Relaxed surfaces of ScZr7Mg8N16 (P-42m)

Miller indices refer to the conventional cell with roughly a = 6.3 Å, c = 9.3 Å. A slab's termination, or an adsorbate's site, needn't be the most stable one. Unless it was free, the lattice is the bulk crystal's, which may come from another functional.

A (001) slab (8 Mg, 16 N, 1 Sc and 7 Zr atoms), relaxed in r2SCAN with the first 16 atoms held:
32
Lattice="6.3005 0 0 0 6.3005 0 0 0 22.0547" pbc="T T F"
N 1.575 1.575 6.31
N 4.725 4.725 6.31
Zr 3.15 0 6.408
Zr 0 3.15 6.408
Mg 0 0 6.452
N 4.725 1.575 6.457
Mg 3.15 3.15 6.461
N 1.575 4.725 6.457
N 3.15 0 8.547
N 0 3.15 8.547
N 0 0 8.705
Mg 1.574 1.574 8.662
Zr 4.741 1.559 8.657
N 3.15 3.15 8.712
Zr 1.559 4.741 8.657
Mg 4.727 4.727 8.662
N 4.715 1.586 10.822
N 1.586 4.715 10.822
Sc 0 0 10.919
Zr 3.15 3.15 10.917
Mg 3.15 0 10.987
Mg 0 3.15 10.987
N 1.583 1.583 11.082
N 4.717 4.717 11.082
N 0 0 13.135
Mg 4.729 1.571 13.111
N 3.15 3.15 13.126
Mg 1.571 4.729 13.111
Zr 1.562 1.562 13.168
Zr 4.738 4.738 13.168
N 3.15 0 13.257
N 0 3.15 13.257

A (001) slab (8 Mg, 16 N, 1 Sc and 7 Zr atoms), relaxed in r2SCAN with the first 16 atoms held:
32
Lattice="6.3005 0 0 0 6.3005 0 0 0 22.0547" pbc="T T F"
N 3.15 0 6.327
N 0 3.15 6.327
N 0 0 6.44
Zr 1.56 1.56 6.423
N 3.15 3.15 6.446
Zr 4.74 4.74 6.423
Mg 4.729 1.571 6.465
Mg 1.571 4.729 6.465
N 1.585 1.585 8.538
N 4.716 4.716 8.538
Sc 0 0 8.629
Mg 3.15 0 8.629
Mg 0 3.15 8.629
Zr 3.15 3.15 8.629
N 4.716 1.585 8.72
N 1.585 4.716 8.72
N 0 0 10.837
N 3.15 3.15 10.835
Mg 1.574 1.574 10.95
Zr 4.743 1.558 10.884
Zr 1.558 4.743 10.884
Mg 4.727 4.727 10.95
N 3.15 0 11.076
N 0 3.15 11.076
Mg 0 0 13.121
N 4.726 1.575 13.118
Mg 3.15 3.15 13.108
N 1.575 4.726 13.118
Zr 3.15 0 13.18
Zr 0 3.15 13.18
N 1.576 1.576 13.265
N 4.725 4.725 13.265

A (001) slab with F added as an adsorbate (1 F, 8 Mg, 16 N, 1 Sc and 7 Zr atoms), relaxed in r2SCAN with the first 16 atoms held:
33
Lattice="6.3005 0 0 0 6.3005 0 0 0 22.0547" pbc="T T F"
N 3.15 0 6.327
N 0 3.15 6.327
N 0 0 6.44
Zr 1.56 1.56 6.423
N 3.15 3.15 6.446
Zr 4.74 4.74 6.423
Mg 4.729 1.571 6.465
Mg 1.571 4.729 6.465
N 1.585 1.585 8.538
N 4.716 4.716 8.538
Sc 0 0 8.629
Mg 3.15 0 8.629
Mg 0 3.15 8.629
Zr 3.15 3.15 8.629
N 4.716 1.585 8.72
N 1.585 4.716 8.72
N 0 0 10.835
N 3.15 3.15 10.832
Zr 4.694 1.51 10.908
Zr 1.606 4.79 10.908
N 3.15 0 10.998
Mg 1.576 1.571 10.965
Mg 4.725 4.73 10.965
N 0 3.15 11.068
Mg 0 0 13.136
N 4.726 1.575 13.11
Mg 3.151 3.15 13.123
N 1.576 4.726 13.111
N 1.563 1.589 13.206
Zr 0.001 3.15 13.163
N 4.738 4.712 13.206
Zr 3.151 6.3 13.468
F 3.154 0.003 15.404

A (001) slab with F added as an adsorbate (1 F, 8 Mg, 16 N, 1 Sc and 7 Zr atoms), relaxed in r2SCAN with the first 16 atoms held:
33
Lattice="6.3005 0 0 0 6.3005 0 0 0 22.0547" pbc="T T F"
N 1.575 1.575 6.31
N 4.725 4.725 6.31
Zr 3.15 0 6.408
Zr 0 3.15 6.408
Mg 0 0 6.452
N 4.725 1.575 6.457
Mg 3.15 3.15 6.461
N 1.575 4.725 6.457
N 3.15 0 8.547
N 0 3.15 8.547
N 0 0 8.705
Mg 1.574 1.574 8.662
Zr 4.741 1.559 8.657
N 3.15 3.15 8.712
Zr 1.559 4.741 8.657
Mg 4.727 4.727 8.662
N 4.715 1.584 10.822
N 1.584 4.715 10.822
Sc 0.037 0.037 10.939
Zr 3.095 3.095 10.937
Mg 3.135 0.005 10.998
N 1.585 1.585 11.01
Mg 0.005 3.135 10.997
N 4.717 4.717 11.074
N 0.002 0.002 13.122
Mg 4.731 1.571 13.124
N 3.155 3.156 13.12
Mg 1.57 4.73 13.124
N 6.288 3.164 13.203
Zr 4.736 4.736 13.161
N 3.163 6.288 13.204
Zr 1.562 1.562 13.458
F 1.591 1.593 15.396
